Relaxed structures from a DFT study of Ti on Cu's site at the 1/2⟨110⟩ edge dislocation in Cu (Fm-3m)

They can include metastable forms and reference structures, such as a clean host or a free molecule. Learned potentials proposed many of the starting structures, and made any amorphous part.

The defect in the dipole's cell (Cu743Ti), relaxed in PBEsol with the first 504 atoms held:
744
Lattice="39.2928 0 0 0.0652 24.6673 2.1821 0 0 8.7284" pbc="T T T"
Cu 5.089 1.185 0.643
Cu 7.713 1.241 0.63
Cu 12.999 1.242 0.629
Cu 15.63 1.194 0.639
Cu 10.354 1.254 0.627
Cu 18.799 7.198 0.646
Cu 36.534 0.855 0.705
Cu 39.145 0.963 0.687
Cu 2.47 1.083 0.664
Cu 4.413 7.314 0.707
Cu 16.393 7.328 0.745
Cu 6.801 7.376 0.841
Cu 14.007 7.36 0.882
Cu 9.194 7.347 0.952
Cu 11.606 7.337 0.968
Cu 11.69 3.262 1.247
Cu 1.09 3.043 1.344
Cu 3.714 3.163 1.313
Cu 6.355 3.248 1.277
Cu 14.358 3.248 1.267
Cu 17.007 3.177 1.303
Cu 9.016 3.266 1.251
Cu 25.071 9.005 1.345
Cu 27.552 8.967 1.328
Cu 30.038 8.955 1.322
Cu 32.524 8.962 1.328
Cu 35.009 8.998 1.342
Cu 35.184 2.846 1.381
Cu 37.776 2.931 1.367
Cu 22.6 9.085 1.366
Cu 37.483 9.075 1.36
Cu 0.648 9.191 1.385
Cu 20.147 9.207 1.397
Cu 3.089 9.328 1.43
Cu 17.708 9.346 1.448
Cu 34.923 15.206 1.37
Cu 37.361 15.303 1.44
Cu 5.526 9.432 1.498
Cu 15.269 9.433 1.52
Cu 0.508 15.44 1.487
Cu 2.964 15.559 1.514
Cu 5.437 15.64 1.531
Cu 15.375 15.643 1.532
Cu 7.921 15.679 1.546
Cu 12.893 15.679 1.548
Cu 10.399 9.442 1.607
Cu 12.832 9.444 1.587
Cu 7.966 9.455 1.571
Cu 10.407 15.689 1.554
Cu 10.356 5.27 1.825
Cu 13.034 5.269 1.841
Cu 4.961 5.233 1.935
Cu 15.742 5.24 1.909
Cu 7.671 5.276 1.856
Cu 38.989 5.01 2.039
Cu 2.3 5.124 2.001
Cu 18.425 5.138 1.986
Cu 33.853 4.858 2.071
Cu 36.414 4.918 2.061
Cu 28.811 11.034 2.053
Cu 31.277 11.031 2.054
Cu 33.744 11.046 2.075
Cu 23.883 11.112 2.106
Cu 26.346 11.054 2.075
Cu 36.209 11.102 2.103
Cu 21.429 11.22 2.137
Cu 38.665 11.208 2.132
Cu 1.818 11.341 2.164
Cu 18.982 11.357 2.171
Cu 4.266 11.46 2.203
Cu 6.72 11.522 2.248
Cu 16.533 11.468 2.212
Cu 36.041 17.319 2.158
Cu 38.456 17.451 2.243
Cu 37.963 23.549 2.213
Cu 1.288 23.669 2.191
Cu 3.9 23.779 2.171
Cu 6.506 23.856 2.16
Cu 9.114 23.892 2.158
Cu 11.727 23.894 2.159
Cu 14.338 23.862 2.16
Cu 9.175 11.532 2.286
Cu 11.625 11.528 2.291
Cu 14.078 11.518 2.26
Cu 1.626 17.575 2.27
Cu 4.123 17.67 2.273
Cu 6.636 17.729 2.274
Cu 14.188 17.732 2.275
Cu 9.154 17.755 2.276
Cu 11.671 17.755 2.277
Cu 3.779 1.138 2.835
Cu 6.399 1.22 2.817
Cu 14.316 1.224 2.814
Cu 16.941 1.15 2.831
Cu 9.031 1.251 2.81
Cu 11.678 1.251 2.809
Cu 24.998 6.94 2.784
Cu 27.512 6.899 2.781
Cu 30.03 6.886 2.78
Cu 32.547 6.896 2.782
Cu 35.064 6.934 2.784
Cu 22.495 7.017 2.787
Cu 37.572 7.008 2.784
Cu 0.765 7.115 2.794
Cu 20.02 7.13 2.805
Cu 3.209 7.248 2.841
Cu 32.5 13.112 2.784
Cu 34.956 13.138 2.828
Cu 35.231 0.814 2.894
Cu 37.838 0.906 2.879
Cu 1.16 1.023 2.858
Cu 17.591 7.269 2.869
Cu 37.408 13.226 2.871
Cu 0.561 13.357 2.907
Cu 3.01 13.484 2.937
Cu 17.794 13.494 2.938
Cu 5.608 7.36 2.953
Cu 15.2 7.36 2.996
Cu 5.47 13.57 2.965
Cu 7.936 13.607 2.993
Cu 10.403 13.612 3.007
Cu 12.869 13.604 2.997
Cu 15.334 13.572 2.97
Cu 0.148 19.567 3.039
Cu 2.738 19.674 3.008
Cu 5.306 19.753 2.991
Cu 7.864 19.8 2.985
Cu 10.417 19.815 2.985
Cu 12.971 19.803 2.987
Cu 15.529 19.76 2.993
Cu 12.81 7.347 3.118
Cu 7.995 7.365 3.088
Cu 36.807 19.45 3.092
Cu 10.399 7.336 3.155
Cu 7.683 3.263 3.444
Cu 10.353 3.264 3.428
Cu 13.026 3.259 3.437
Cu 39.077 2.984 3.539
Cu 2.4 3.104 3.512
Cu 5.032 3.214 3.477
Cu 15.685 3.222 3.467
Cu 23.833 9.04 3.537
Cu 26.311 8.982 3.518
Cu 28.795 8.958 3.506
Cu 31.281 8.956 3.506
Cu 33.767 8.975 3.517
Cu 36.248 9.031 3.533
Cu 36.479 2.884 3.558
Cu 21.371 9.142 3.562
Cu 38.715 9.129 3.553
Cu 1.87 9.259 3.587
Cu 18.926 9.278 3.602
Cu 4.307 9.389 3.643
Cu 36.143 15.245 3.589
Cu 38.58 15.371 3.648
Cu 14.05 9.445 3.74
Cu 16.489 9.4 3.664
Cu 6.747 9.452 3.719
Cu 1.733 15.503 3.684
Cu 4.199 15.605 3.705
Cu 16.613 15.611 3.704
Cu 6.678 15.664 3.721
Cu 9.164 15.687 3.733
Cu 11.65 15.686 3.735
Cu 14.135 15.665 3.723
Cu 38.032 21.527 3.731
Cu 1.356 21.648 3.703
Cu 3.956 21.751 3.683
Cu 6.545 21.821 3.673
Cu 14.296 21.827 3.674
Cu 9.128 21.856 3.671
Cu 11.711 21.858 3.672
Cu 9.183 9.448 3.778
Cu 11.615 9.441 3.786
Cu 9.018 5.274 4.016
Cu 11.693 5.269 4.009
Cu 17.093 5.196 4.133
Cu 6.315 5.265 4.074
Cu 14.385 5.262 4.051
Cu 35.132 4.884 4.25
Cu 37.699 4.961 4.234
Cu 0.993 5.065 4.204
Cu 19.741 5.077 4.194
Cu 3.622 5.183 4.154
Cu 27.579 11.041 4.244
Cu 30.044 11.031 4.232
Cu 32.511 11.035 4.245
Cu 32.575 4.841 4.255
Cu 25.114 11.077 4.273
Cu 34.978 11.068 4.271
Cu 37.438 11.149 4.3
Cu 22.654 11.16 4.304
Cu 0.595 11.273 4.329
Cu 20.205 11.288 4.336
Cu 5.203 23.822 4.347
Cu 15.642 23.831 4.346
Cu 7.809 23.879 4.34
Cu 10.42 23.897 4.341
Cu 13.033 23.882 4.341
Cu 3.041 11.406 4.365
Cu 17.758 11.419 4.373
Cu 5.492 11.499 4.407
Cu 15.305 11.501 4.418
Cu 37.243 17.382 4.391
Cu 0.389 17.517 4.444
Cu 36.653 23.495 4.406
Cu 39.272 23.609 4.384
Cu 2.595 23.727 4.363
Cu 7.948 11.531 4.452
Cu 10.4 11.53 4.475
Cu 12.851 11.526 4.461
Cu 2.872 17.626 4.455
Cu 5.379 17.704 4.455
Cu 7.895 17.745 4.457
Cu 12.93 17.747 4.459
Cu 15.445 17.709 4.456
Cu 10.413 17.758 4.459
Cu 2.47 1.083 5.029
Cu 5.089 1.185 5.007
Cu 7.713 1.241 4.994
Cu 12.999 1.242 4.993
Cu 15.63 1.194 5.003
Cu 10.354 1.254 4.991
Cu 26.254 6.915 4.964
Cu 28.771 6.889 4.962
Cu 31.288 6.888 4.963
Cu 33.806 6.911 4.966
Cu 23.744 6.974 4.967
Cu 36.32 6.966 4.966
Cu 21.253 7.069 4.975
Cu 38.819 7.058 4.969
Cu 1.993 7.179 4.992
Cu 18.799 7.198 5.011
Cu 33.728 13.119 4.987
Cu 36.183 13.174 5.033
Cu 36.534 0.855 5.07
Cu 39.145 0.963 5.051
Cu 4.413 7.314 5.071
Cu 16.393 7.328 5.109
Cu 38.631 13.289 5.072
Cu 1.784 13.423 5.105
Cu 19.02 13.436 5.105
Cu 4.239 13.533 5.133
Cu 16.565 13.54 5.136
Cu 6.801 7.376 5.206
Cu 14.007 7.36 5.246
Cu 6.703 13.594 5.162
Cu 9.17 13.612 5.185
Cu 11.636 13.61 5.187
Cu 14.101 13.593 5.167
Cu 38.132 19.508 5.243
Cu 1.447 19.623 5.204
Cu 4.023 19.717 5.18
Cu 6.586 19.781 5.169
Cu 9.141 19.811 5.166
Cu 11.694 19.812 5.167
Cu 14.249 19.785 5.171
Cu 9.194 7.347 5.316
Cu 11.606 7.337 5.332
Cu 6.355 3.248 5.641
Cu 14.358 3.248 5.632
Cu 9.016 3.266 5.615
Cu 11.69 3.262 5.612
Cu 35.184 2.846 5.746
Cu 37.776 2.931 5.731
Cu 1.09 3.043 5.708
Cu 3.714 3.163 5.677
Cu 17.007 3.177 5.668
Cu 25.071 9.005 5.709
Cu 27.552 8.967 5.693
Cu 30.038 8.955 5.686
Cu 32.524 8.962 5.692
Cu 35.009 8.998 5.707
Cu 22.6 9.085 5.73
Cu 37.483 9.075 5.724
Cu 34.923 15.206 5.734
Cu 0.648 9.191 5.75
Cu 20.147 9.207 5.761
Cu 3.089 9.328 5.794
Cu 17.708 9.346 5.812
Cu 37.361 15.303 5.804
Cu 5.526 9.432 5.862
Cu 15.269 9.433 5.884
Cu 7.966 9.455 5.936
Cu 0.508 15.44 5.851
Cu 2.964 15.559 5.878
Cu 5.437 15.64 5.896
Cu 15.375 15.643 5.896
Cu 7.921 15.679 5.91
Cu 10.407 15.689 5.918
Cu 12.893 15.679 5.912
Cu 36.717 21.469 5.93
Cu 39.343 21.589 5.898
Cu 2.658 21.703 5.874
Cu 5.251 21.791 5.859
Cu 7.837 21.843 5.854
Cu 13.003 21.847 5.855
Cu 15.589 21.798 5.86
Cu 10.42 21.861 5.854
Cu 10.399 9.442 5.971
Cu 12.832 9.444 5.951
Cu 7.671 5.276 6.22
Cu 10.356 5.27 6.189
Cu 13.034 5.268 6.205
Cu 18.425 5.138 6.35
Cu 4.961 5.233 6.299
Cu 15.742 5.24 6.273
Cu 33.853 4.858 6.435
Cu 36.414 4.918 6.425
Cu 38.989 5.01 6.403
Cu 2.3 5.124 6.365
Cu 28.811 11.034 6.417
Cu 31.277 11.031 6.418
Cu 33.744 11.046 6.439
Cu 26.346 11.054 6.439
Cu 23.883 11.112 6.471
Cu 36.209 11.102 6.468
Cu 21.429 11.22 6.501
Cu 38.665 11.208 6.496
Cu 1.818 11.341 6.528
Cu 18.982 11.357 6.535
Cu 36.041 17.319 6.522
Cu 3.9 23.779 6.536
Cu 6.506 23.856 6.524
Cu 9.114 23.892 6.523
Cu 11.727 23.894 6.523
Cu 14.338 23.862 6.525
Cu 4.266 11.46 6.567
Cu 6.72 11.522 6.612
Cu 9.175 11.532 6.65
Cu 14.078 11.518 6.624
Cu 16.533 11.468 6.577
Cu 38.456 17.451 6.607
Cu 1.626 17.575 6.634
Cu 4.123 17.67 6.637
Cu 6.636 17.729 6.638
Cu 14.188 17.732 6.639
Cu 9.154 17.755 6.641
Cu 11.671 17.755 6.642
Cu 37.963 23.549 6.577
Cu 1.288 23.669 6.555
Cu 11.625 11.528 6.655
Cu 24.998 6.94 7.148
Cu 27.512 6.899 7.145
Cu 30.03 6.886 7.144
Cu 32.547 6.896 7.146
Cu 35.064 6.934 7.148
Cu 37.572 7.008 7.148
Cu 32.5 13.112 7.148
Cu 37.838 0.906 7.243
Cu 1.16 1.023 7.222
Cu 3.779 1.138 7.199
Cu 6.399 1.22 7.181
Cu 14.316 1.224 7.178
Cu 16.941 1.15 7.195
Cu 9.031 1.251 7.173
Cu 11.678 1.251 7.173
Cu 22.495 7.017 7.151
Cu 0.765 7.115 7.157
Cu 20.02 7.13 7.168
Cu 3.209 7.248 7.204
Cu 17.591 7.269 7.233
Cu 34.956 13.138 7.192
Cu 37.408 13.226 7.235
Cu 35.231 0.814 7.258
Cu 5.608 7.36 7.316
Cu 0.561 13.357 7.271
Cu 3.01 13.484 7.302
Cu 17.794 13.494 7.303
Cu 5.47 13.57 7.33
Cu 15.334 13.572 7.334
Cu 7.864 19.8 7.349
Cu 10.417 19.815 7.349
Cu 15.2 7.36 7.36
Cu 7.936 13.607 7.357
Cu 10.403 13.612 7.371
Cu 12.869 13.604 7.362
Cu 0.148 19.567 7.403
Cu 2.738 19.674 7.372
Cu 5.306 19.753 7.355
Cu 12.971 19.803 7.351
Cu 15.529 19.76 7.357
Cu 10.399 7.336 7.519
Cu 12.809 7.347 7.482
Cu 7.995 7.365 7.452
Cu 36.807 19.45 7.456
Cu 5.032 3.214 7.841
Cu 15.685 3.222 7.83
Cu 7.683 3.263 7.808
Cu 10.353 3.264 7.792
Cu 13.026 3.259 7.801
Cu 36.479 2.884 7.921
Cu 39.077 2.984 7.902
Cu 2.4 3.104 7.875
Cu 23.833 9.04 7.901
Cu 26.311 8.982 7.882
Cu 28.795 8.958 7.869
Cu 31.281 8.956 7.869
Cu 33.767 8.975 7.881
Cu 36.248 9.031 7.896
Cu 21.371 9.142 7.926
Cu 38.715 9.129 7.917
Cu 1.87 9.259 7.951
Cu 18.926 9.278 7.965
Cu 4.307 9.389 8.007
Cu 16.489 9.4 8.028
Cu 36.143 15.245 7.954
Cu 38.58 15.371 8.013
Cu 1.733 15.503 8.049
Cu 3.956 21.751 8.048
Cu 6.545 21.821 8.037
Cu 14.296 21.827 8.038
Cu 9.128 21.856 8.036
Cu 11.711 21.858 8.036
Cu 9.183 9.448 8.142
Cu 14.05 9.445 8.104
Cu 6.747 9.452 8.083
Cu 4.199 15.605 8.07
Cu 16.613 15.611 8.069
Cu 6.678 15.664 8.086
Cu 9.164 15.687 8.098
Cu 11.65 15.686 8.099
Cu 14.135 15.665 8.088
Cu 38.032 21.527 8.095
Cu 1.356 21.648 8.067
Cu 11.615 9.441 8.15
Cu 6.315 5.265 8.438
Cu 9.018 5.274 8.38
Cu 11.693 5.269 8.373
Cu 14.385 5.262 8.414
Cu 3.622 5.183 8.518
Cu 17.093 5.196 8.497
Cu 32.575 4.841 8.619
Cu 35.132 4.884 8.613
Cu 37.699 4.961 8.597
Cu 0.993 5.065 8.568
Cu 19.741 5.077 8.558
Cu 27.579 11.041 8.608
Cu 30.044 11.031 8.596
Cu 32.511 11.035 8.608
Cu 25.114 11.077 8.637
Cu 34.978 11.068 8.635
Cu 37.438 11.149 8.663
Cu 22.654 11.16 8.668
Cu 0.595 11.273 8.693
Cu 20.205 11.288 8.699
Cu 3.041 11.406 8.729
Cu 17.758 11.419 8.737
Cu 39.272 23.609 8.749
Cu 2.595 23.727 8.727
Cu 5.203 23.822 8.711
Cu 15.642 23.831 8.711
Cu 7.809 23.879 8.705
Cu 10.42 23.897 8.706
Cu 13.033 23.882 8.706
Cu 5.492 11.499 8.771
Cu 7.948 11.531 8.816
Cu 10.4 11.53 8.839
Cu 12.851 11.526 8.825
Cu 15.305 11.501 8.782
Cu 37.243 17.382 8.756
Cu 0.389 17.517 8.809
Cu 2.872 17.626 8.82
Cu 5.379 17.704 8.82
Cu 7.895 17.745 8.822
Cu 12.93 17.747 8.823
Cu 15.445 17.709 8.821
Cu 10.413 17.758 8.824
Cu 36.653 23.495 8.771
Cu 26.254 6.915 9.328
Cu 28.771 6.889 9.326
Cu 31.288 6.888 9.327
Cu 33.806 6.911 9.329
Cu 23.744 6.974 9.331
Cu 36.32 6.966 9.33
Cu 21.253 7.069 9.338
Cu 38.819 7.058 9.332
Cu 1.993 7.179 9.356
Cu 33.728 13.119 9.352
Cu 36.183 13.174 9.398
Cu 38.631 13.289 9.437
Cu 1.784 13.423 9.47
Cu 19.02 13.436 9.47
Cu 4.239 13.533 9.498
Cu 16.565 13.54 9.501
Cu 6.703 13.594 9.527
Cu 9.17 13.612 9.549
Cu 14.101 13.593 9.532
Cu 4.023 19.717 9.545
Cu 6.586 19.781 9.534
Cu 9.141 19.811 9.531
Cu 11.694 19.812 9.532
Cu 14.249 19.785 9.536
Cu 11.636 13.61 9.552
Cu 38.132 19.508 9.608
Cu 1.447 19.623 9.568
Cu 2.658 21.703 10.239
Cu 5.251 21.791 10.224
Cu 7.837 21.843 10.218
Cu 13.003 21.847 10.22
Cu 15.589 21.798 10.224
Cu 10.42 21.861 10.219
Cu 36.717 21.469 10.295
Cu 39.343 21.589 10.263
Cu 26.096 0.797 0.705
Cu 28.727 0.775 0.718
Cu 31.324 0.754 0.716
Cu 33.93 0.784 0.716
Cu 23.469 0.886 0.705
Cu 20.868 0.978 0.682
Cu 18.251 1.097 0.66
Cu 19.637 3.058 1.338
Cu 27.433 2.802 1.38
Cu 30.025 2.796 1.386
Cu 32.6 2.798 1.386
Cu 24.846 2.854 1.374
Cu 22.242 2.952 1.364
Cu 25.181 15.208 1.366
Cu 22.741 15.306 1.436
Cu 20.303 15.45 1.482
Cu 17.847 15.568 1.511
Cu 28.853 17.292 1.915
Cu 31.26 17.294 1.921
Cu 21.041 5.024 2.033
Cu 26.45 17.279 2.006
Cu 33.654 17.266 2.025
Cu 28.744 4.835 2.07
Cu 31.301 4.836 2.074
Cu 23.626 4.926 2.054
Cu 26.189 4.867 2.063
Cu 24.063 17.307 2.155
Cu 21.653 17.459 2.236
Cu 30.09 23.396 2.248
Cu 32.726 23.403 2.247
Cu 24.776 23.489 2.24
Cu 35.346 23.452 2.234
Cu 22.17 23.564 2.211
Cu 19.555 23.684 2.189
Cu 16.945 23.791 2.171
Cu 19.192 17.585 2.267
Cu 16.698 17.677 2.272
Cu 27.462 23.436 2.252
Cu 25.143 13.145 2.828
Cu 27.597 13.118 2.783
Cu 30.048 13.113 2.765
Cu 24.791 0.818 2.881
Cu 27.402 0.763 2.887
Cu 30.019 0.75 2.897
Cu 32.629 0.764 2.901
Cu 22.176 0.918 2.875
Cu 19.559 1.038 2.856
Cu 22.69 13.233 2.871
Cu 20.243 13.368 2.907
Cu 20.687 19.578 3.038
Cu 18.095 19.684 3.008
Cu 23.339 19.455 3.099
Cu 26.052 19.36 3.21
Cu 28.746 19.371 3.234
Cu 31.421 19.367 3.225
Cu 34.115 19.375 3.17
Cu 23.549 2.894 3.55
Cu 20.945 2.996 3.534
Cu 18.323 3.121 3.504
Cu 26.399 15.2 3.508
Cu 28.834 15.201 3.458
Cu 31.266 15.195 3.46
Cu 33.703 15.188 3.515
Cu 26.14 2.828 3.553
Cu 28.725 2.79 3.563
Cu 31.309 2.787 3.568
Cu 33.893 2.819 3.567
Cu 23.958 15.245 3.588
Cu 21.522 15.378 3.644
Cu 19.078 15.514 3.681
Cu 22.09 21.537 3.721
Cu 19.48 21.66 3.705
Cu 16.884 21.761 3.683
Cu 24.722 21.426 3.804
Cu 27.431 21.386 3.833
Cu 30.099 21.381 3.8
Cu 32.755 21.379 3.801
Cu 35.401 21.422 3.766
Cu 27.641 17.295 4.135
Cu 30.052 17.306 4.085
Cu 32.459 17.279 4.145
Cu 24.909 4.889 4.244
Cu 22.338 4.97 4.227
Cu 27.467 4.844 4.251
Cu 30.022 4.83 4.253
Cu 25.248 17.269 4.271
Cu 34.846 17.277 4.276
Cu 22.859 17.386 4.384
Cu 20.427 17.527 4.438
Cu 26.116 23.419 4.401
Cu 28.771 23.4 4.428
Cu 31.41 23.395 4.432
Cu 34.037 23.421 4.424
Cu 23.478 23.508 4.405
Cu 20.862 23.623 4.383
Cu 18.249 23.74 4.361
Cu 17.948 17.635 4.452
Cu 20.872 0.975 5.048
Cu 18.25 1.097 5.025
Cu 26.37 13.128 4.984
Cu 28.823 13.115 4.951
Cu 31.274 13.111 4.952
Cu 23.915 13.18 5.033
Cu 26.096 0.798 5.054
Cu 28.706 0.752 5.074
Cu 31.322 0.751 5.081
Cu 33.93 0.784 5.081
Cu 23.489 0.863 5.061
Cu 21.466 13.3 5.073
Cu 21.994 19.515 5.239
Cu 19.383 19.634 5.201
Cu 16.809 19.726 5.181
Cu 24.687 19.407 5.342
Cu 35.468 19.403 5.311
Cu 27.409 19.379 5.418
Cu 30.086 19.37 5.413
Cu 32.765 19.365 5.386
Cu 30.051 15.201 5.633
Cu 27.432 2.8 5.742
Cu 30.016 2.784 5.746
Cu 32.599 2.798 5.75
Cu 22.251 2.941 5.724
Cu 24.847 2.852 5.737
Cu 19.638 3.057 5.702
Cu 25.179 15.207 5.734
Cu 27.617 15.197 5.66
Cu 32.484 15.188 5.663
Cu 22.74 15.308 5.801
Cu 20.302 15.451 5.847
Cu 17.847 15.567 5.875
Cu 23.385 21.476 5.929
Cu 20.787 21.6 5.894
Cu 18.179 21.714 5.873
Cu 26.073 21.397 5.969
Cu 28.785 21.384 5.987
Cu 31.422 21.378 5.989
Cu 34.082 21.392 5.965
Cu 28.846 17.304 6.274
Cu 31.259 17.295 6.285
Cu 28.744 4.833 6.434
Cu 31.298 4.832 6.436
Cu 23.626 4.925 6.418
Cu 26.189 4.864 6.429
Cu 21.044 5.02 6.394
Cu 26.444 17.292 6.369
Cu 33.653 17.267 6.388
Cu 24.059 17.319 6.513
Cu 16.945 23.791 6.535
Cu 21.649 17.46 6.602
Cu 19.19 17.585 6.629
Cu 16.698 17.676 6.637
Cu 27.439 23.404 6.592
Cu 30.086 23.394 6.614
Cu 32.725 23.402 6.612
Cu 24.799 23.456 6.581
Cu 35.347 23.452 6.599
Cu 22.175 23.561 6.577
Cu 19.556 23.683 6.554
Cu 27.597 13.114 7.147
Cu 30.05 13.11 7.128
Cu 24.792 0.825 7.248
Cu 22.181 0.916 7.237
Cu 19.56 1.038 7.217
Cu 25.142 13.142 7.193
Cu 22.69 13.233 7.236
Cu 30.014 0.748 7.259
Cu 27.401 0.77 7.253
Cu 32.627 0.763 7.262
Cu 20.243 13.368 7.271
Cu 23.302 19.452 7.447
Cu 20.677 19.577 7.399
Cu 18.093 19.683 7.371
Cu 34.117 19.374 7.534
Cu 26.054 19.385 7.588
Cu 28.764 19.368 7.594
Cu 31.426 19.367 7.586
Cu 28.839 15.191 7.818
Cu 31.268 15.194 7.824
Cu 26.14 2.827 7.922
Cu 28.725 2.79 7.927
Cu 31.308 2.788 7.93
Cu 33.892 2.818 7.931
Cu 23.55 2.893 7.915
Cu 20.946 2.997 7.896
Cu 18.324 3.12 7.868
Cu 23.959 15.247 7.949
Cu 26.401 15.193 7.868
Cu 33.704 15.188 7.878
Cu 21.521 15.376 8.008
Cu 19.077 15.514 8.045
Cu 16.883 21.761 8.048
Cu 24.715 21.421 8.092
Cu 27.437 21.383 8.123
Cu 35.401 21.422 8.131
Cu 22.085 21.537 8.101
Cu 19.479 21.66 8.062
Cu 30.099 21.379 8.183
Cu 32.756 21.379 8.158
Cu 27.648 17.27 8.483
Cu 30.054 17.302 8.45
Cu 32.46 17.277 8.509
Cu 27.468 4.845 8.615
Cu 30.021 4.83 8.617
Cu 24.909 4.89 8.608
Cu 22.338 4.969 8.59
Cu 25.26 17.267 8.622
Cu 34.846 17.277 8.64
Cu 22.861 17.38 8.749
Cu 20.867 23.622 8.746
Cu 18.25 23.74 8.726
Cu 20.427 17.526 8.803
Cu 17.949 17.636 8.817
Cu 26.118 23.44 8.759
Cu 28.756 23.393 8.79
Cu 31.405 23.394 8.795
Cu 34.036 23.42 8.789
Cu 23.493 23.501 8.766
Cu 26.371 13.126 9.349
Cu 28.823 13.114 9.315
Cu 31.275 13.107 9.316
Cu 23.915 13.181 9.397
Cu 21.466 13.299 9.437
Cu 16.809 19.726 9.545
Cu 21.98 19.515 9.606
Cu 19.382 19.634 9.567
Cu 24.608 19.37 9.657
Cu 32.767 19.364 9.75
Cu 35.469 19.402 9.675
Cu 27.459 19.335 9.76
Cu 30.099 19.37 9.781
Cu 27.618 15.195 10.022
Cu 30.053 15.193 9.997
Cu 32.484 15.188 10.028
Cu 18.176 21.715 10.237
Ti 26.07 21.378 10.323
Cu 34.083 21.392 10.329
Cu 23.397 21.477 10.294
Cu 20.767 21.602 10.261
Cu 28.764 21.383 10.356
Cu 31.441 21.379 10.353
